Relaxed surfaces of RhGaIn2 (P42/mnm)

Miller indices refer to the conventional cell with roughly a = 6.7 Å, c = 7.2 Å. A slab's termination, or an adsorbate's site, needn't be the most stable one. Unless it was free, the lattice is the bulk crystal's, which may come from another functional.

A (111) slab (12 Ga, 24 In and 12 Rh atoms), relaxed in r2SCAN+rVV10 with the first 16 atoms held:
48
Lattice="9.4138 0 0 4.7069 8.7655 0 0 0 25.5307" pbc="T T F"
In 7.916 5.162 11.141
In 10.912 5.162 11.141
Rh 9.414 2.891 11.504
In 9.414 0.32 11.862
Ga 2.353 2.447 12.202
Ga 7.06 2.447 12.202
Rh 6.232 6.83 12.202
Rh 12.595 6.83 12.202
In 4.707 4.574 12.542
Rh 4.707 2.002 12.901
In 7.916 8.497 13.264
In 10.912 8.497 13.264
In 9.414 3.655 13.985
Ga 7.06 5.566 14.187
Ga 11.767 5.566 14.187
In 4.707 7.477 14.39
In 6.241 7.637 7.275
In 12.587 7.637 7.275
In 4.707 2.741 7.553
Rh 4.707 5.44 7.587
Ga 7.099 4.84 7.985
Ga 11.729 4.84 7.985
In 9.414 7.008 8.181
Rh 3.266 0.464 8.418
Rh 6.148 0.464 8.418
Rh 9.414 4.512 8.968
In 1.502 2.249 9.077
In 7.911 2.249 9.077
In 4.707 6.072 10.02
Ga 7.049 8.01 10.208
Ga 11.778 8.01 10.208
In 4.707 1.412 10.397
In 3.157 2.618 15.075
In 6.257 2.618 15.075
Rh 4.707 0.427 15.631
Rh 7.937 4.339 16.096
Rh 10.891 4.339 16.096
In 9.414 6.612 16.082
Ga 7.074 8.729 16.448
Ga 11.754 8.729 16.448
In 9.414 1.997 16.703
Rh 4.707 8.143 16.83
In 3.234 5.951 17.199
In 6.179 5.951 17.199
In 4.707 1.873 17.948
Ga 2.344 3.085 18.069
Ga 7.07 3.085 18.069
In 9.414 4.64 18.764

A (111) slab (12 Ga, 24 In and 12 Rh atoms), relaxed in r2SCAN+rVV10:
48
Lattice="9.4138 0 0 4.7069 8.7655 0 0 0 26.2521" pbc="T T F"
In 9.594 3.185 7.211
Ga 7.092 2.028 7.525
In 12.582 7.617 8.136
In 6.242 7.631 8.233
In 4.43 2.755 8.483
Rh 4.675 5.454 8.486
Ga 7.019 4.702 8.743
Ga 11.735 4.834 8.817
In 9.405 7.029 9.125
Rh 6.194 0.519 9.237
Rh 3.266 0.465 9.349
Rh 9.399 4.461 9.684
In 1.497 2.186 10.087
In 7.867 2.229 10.309
In 4.711 6.07 10.953
Ga 11.718 8.032 11.15
Ga 7.134 8.037 11.197
In 4.757 1.343 11.36
In 7.888 5.127 11.859
In 10.944 5.124 11.878
Rh 9.459 2.883 12.385
In 9.422 0.286 12.68
Ga 2.4 2.417 13.052
Rh 6.282 6.83 13.126
Rh 12.558 6.83 13.126
Ga 7.106 2.477 13.2
In 4.715 4.608 13.572
Rh 4.752 2.01 13.867
In 7.888 8.532 14.393
In 10.944 8.535 14.375
In 9.464 3.55 14.892
Ga 7.134 5.622 15.055
Ga 11.718 5.627 15.102
In 4.711 7.589 15.3
In 3.161 2.665 15.943
In 6.204 2.707 16.165
Rh 4.692 0.433 16.568
Rh 7.973 4.429 16.903
Rh 10.9 4.375 17.015
In 9.405 6.63 17.127
Ga 7.028 0.06 17.436
Ga 2.312 0.191 17.509
In 9.137 2.138 17.769
Rh 4.675 8.205 17.766
In 6.242 6.028 18.02
In 12.582 6.043 18.116
Ga 2.385 2.866 18.727
In 4.887 1.709 19.041

A (100) slab (16 Ga, 32 In and 16 Rh atoms), relaxed in r2SCAN+rVV10:
64
Lattice="6.6565 0 0 0 14.7892 0 0 0 27.6531" pbc="T T F"
Ga 5.87 0.878 6.886
Ga 6.491 3.32 7.267
In 2.159 1.571 8.025
In 2.444 12.907 8.134
In 2.458 5.519 8.192
In 2.361 9.231 8.182
Rh 4.162 7.42 8.431
Rh 4.208 14.753 8.375
In 5.769 12.756 9.006
In 5.753 9.389 9.116
In 5.705 5.43 9.201
Rh 1.158 3.646 9.438
Rh 1.182 11.112 9.504
In 5.617 1.776 9.656
Ga 3.408 3.651 10.494
Ga 3.415 11.109 10.542
Ga 3.368 7.429 10.595
Ga 3.254 14.785 10.56
In 1.05 5.416 11.506
Rh 5.623 11.095 11.521
In 0.988 12.886 11.52
Rh 5.637 3.675 11.564
In 1.042 9.382 11.563
In 1.198 2.063 11.657
Rh 2.236 7.383 12.737
In 4.458 13.114 12.705
In 4.42 1.727 12.82
In 4.336 5.56 12.803
In 4.438 9.129 12.756
Rh 2.256 14.758 12.812
Ga 0.03 3.728 13.844
Ga 6.641 7.337 13.791
Ga 6.627 11.123 13.809
Ga 0.016 14.732 13.862
Rh 4.4 7.363 14.841
In 2.236 9.122 14.834
In 2.218 1.734 14.897
In 2.199 5.72 14.948
In 2.32 12.954 14.85
Rh 4.42 14.778 14.916
In 5.458 9.458 15.997
In 5.614 1.987 16.09
Rh 1.034 3.7 16.132
In 5.669 5.491 16.134
Rh 1.02 11.069 16.089
In 5.606 12.811 16.147
Ga 3.288 0.034 17.058
Ga 3.242 3.715 17.112
Ga 3.403 7.391 17.093
Ga 3.249 11.046 17.159
In 1.04 9.171 17.997
Rh 5.474 3.717 18.149
Rh 5.499 11.04 18.216
In 0.904 1.995 18.537
In 0.952 12.825 18.452
In 0.887 5.362 18.647
Rh 2.494 0.026 19.222
Rh 2.449 7.359 19.278
In 4.296 1.837 19.471
In 4.213 5.512 19.519
In 4.198 12.913 19.461
In 4.497 8.966 19.629
Ga 0.165 10.715 20.386
Ga 0.787 8.273 20.767

A (101) slab (12 Ga, 24 In and 12 Rh atoms), relaxed in r2SCAN+rVV10 with the first 16 atoms held:
48
Lattice="6.6565 0 0 0 9.9493 0 0 0 28.045" pbc="T T F"
In 2.269 3.839 12.117
In 1.059 8.814 12.117
Ga 3.328 1.042 12.652
Ga 0 6.017 12.652
In 5.597 3.22 13.187
In 4.388 8.195 13.187
Rh 1.079 4.512 14.324
Rh 2.25 9.487 14.324
In 1.059 1.803 14.762
In 2.269 6.777 14.762
Ga 3.328 3.79 15.126
Ga 0 8.765 15.126
In 4.388 0.803 15.49
In 5.597 5.778 15.49
Rh 5.578 3.069 15.928
Rh 4.407 8.043 15.928
In 0.635 2.843 7.07
In 2.694 7.817 7.07
Ga 1.28 0.198 7.253
Ga 2.048 5.173 7.253
In 4.496 3.151 8.144
In 5.489 8.126 8.144
Rh 2.188 3.878 9.397
Rh 1.14 8.853 9.397
In 2.35 1.225 9.773
In 0.979 6.2 9.773
Ga 6.629 3.169 10.149
Ga 3.356 8.144 10.149
In 5.669 0.315 10.393
In 4.316 5.289 10.393
Rh 4.391 2.534 11.011
Rh 5.594 7.508 11.011
In 1.076 4.431 17.108
In 2.253 9.406 17.108
Ga 0.06 1.747 17.721
Ga 3.268 6.721 17.721
In 4.344 3.856 18.066
In 5.64 8.831 18.066
Rh 1.047 0.178 19.296
Rh 2.281 5.153 19.296
In 2.311 2.439 19.968
In 1.017 7.413 19.968
Ga 0.139 4.531 20.306
Ga 3.19 9.506 20.306
In 5.677 1.461 20.647
Rh 4.556 3.802 20.599
In 4.308 6.435 20.647
Rh 5.429 8.777 20.599

A (001) slab (16 Ga, 32 In and 16 Rh atoms), relaxed in r2SCAN+rVV10 with the first 24 atoms held:
64
Lattice="6.6565 0 0 0 13.3131 0 0 0 29.1292" pbc="T T F"
Ga 3.328 0 12.844
Rh 4.407 2.25 12.844
Ga 0 3.328 12.844
Rh 2.25 4.407 12.844
Ga 3.328 6.657 12.844
Rh 4.407 8.906 12.844
Ga 0 9.985 12.844
Rh 2.25 11.064 12.844
In 2.269 2.269 14.565
In 4.388 4.388 14.565
In 2.269 8.925 14.565
In 4.388 11.044 14.565
In 5.597 1.059 14.821
In 1.059 5.597 14.821
In 5.597 7.716 14.821
In 1.059 12.254 14.821
Ga 3.328 0 16.541
Rh 1.079 1.079 16.541
Ga 0 3.328 16.541
Rh 5.578 5.578 16.541
Ga 3.328 6.657 16.541
Rh 1.079 7.735 16.541
Ga 0 9.985 16.541
Rh 5.578 12.234 16.541
In 5.539 1.188 7.477
In 1.191 5.537 7.481
In 5.539 7.845 7.477
In 1.191 12.193 7.481
In 3.681 3.68 8.096
In 3.681 10.337 8.096
Ga 3.338 0.13 8.847
Ga 0.124 3.336 8.848
Ga 3.338 6.786 8.847
Ga 0.124 9.993 8.848
Rh 5.553 5.554 9.097
Rh 5.553 12.21 9.097
Rh 1.048 1.048 9.181
Rh 1.048 7.705 9.181
In 5.549 1.096 10.779
In 1.094 5.551 10.781
In 5.549 7.752 10.779
In 1.094 12.208 10.781
In 2.315 2.316 11.036
In 2.315 8.973 11.036
In 4.457 4.458 11.186
In 4.457 11.114 11.186
In 5.597 1.06 18.252
In 1.059 5.598 18.254
In 5.597 7.717 18.252
In 1.059 12.255 18.254
In 2.215 2.215 18.641
In 4.441 4.441 18.644
In 2.215 8.872 18.641
In 4.441 11.097 18.644
Rh 4.418 2.232 20.159
Rh 2.232 4.419 20.159
Rh 4.418 8.888 20.159
Rh 2.232 11.075 20.159
Ga 6.655 3.322 20.424
Ga 3.323 6.655 20.424
Ga 6.655 9.979 20.424
Ga 3.323 13.311 20.424
In 3.319 3.318 22.232
In 3.319 9.975 22.232
